Orthorhombic Pt3SnSb2 from first principles

This crystal was modelled from Pt3BiSb2 (Cmcm; itself a constructed crystal) by replacing Bi by Sn.

How was it computed?
The geometry is from r2SCAN (our DFT code, 500 eV cutoff) under symmetry constraints. Values from the hybrid HSE06 (our DFT code), the machine-learned potential MACE-MPA-0 and SOGGA11 (VASP) follow a separate relaxation.

Computing times, on virtual CPUs of a shared AMD EPYC server
Method | k-points | One run
r2SCAN (our DFT code) | 5×5×6 | 87 s on 1 CPU
SOGGA11 (VASP) | 5×5×6 | not given
r2SCAN+rVV10+SOC (our DFT code) | 5×5×6 | 56 s on 4 CPUs
HSE06 (our DFT code) | 5×5×6 | 81 s on 8 CPUs
MACE-MPA-0 | n/a | under 1 s on 1 CPU
One run is the wall time to compute the 12-atom cell from scratch, at fixed geometry with those k-points, plus any analysis of its bands, orbitals and charges, which differs between methods.

HSE06 tends to make a metal's bands too wide and its moments too large, so a GGA is often nearer to measurement. SOGGA11 is a GGA of the Minnesota family, which keeps the gradient expansion to second order and was otherwise fitted to molecules. The density of states is a broadened average over interpolated bands, and can be 20% or more from the value at the Fermi level itself.

Where are the atoms?
The crystal is orthorhombic (Cmcm). Its primitive cell in extended XYZ format, in Å:
12
Lattice="6.2599 -3.5953 0 6.2599 3.5953 0 0 0 5.5022" pbc="T T T"
Sb 8.321 2.388 1.376
Sb 4.199 -2.388 4.127
Sb 8.321 -2.388 4.127
Sb 4.199 2.388 1.376
Pt 0 0 0
Pt 0 0 2.751
Pt 4.158 0 0
Pt 8.362 0 0
Pt 8.362 0 2.751
Pt 4.158 0 2.751
Sn 6.26 -1.166 1.376
Sn 6.26 1.166 4.127

What does the calculation predict?
Property | r2SCAN | HSE06 | MACE-MPA-0 | SOGGA11
Formation energy (eV/atom) | −0.491 | −0.601 | −0.492 | −0.564
Volume per atom (Å³) | 20.64 | 20.38 | 21.20 | 20.60
Bulk modulus (GPa) | n/a | n/a | 119 | n/a
Density of states within 0.4 eV of E_F (states/eV per atom) | 0.42 | 0.37 | n/a | 0.43

It has no band gap in r2SCAN, and the states at the Fermi level are mainly Pt d and Sb p. It has none in HSE06 either.

What is known of its stability?
At 0 K, MACE-MPA-0 finds no imaginary vibration in a supercell of 24 atoms.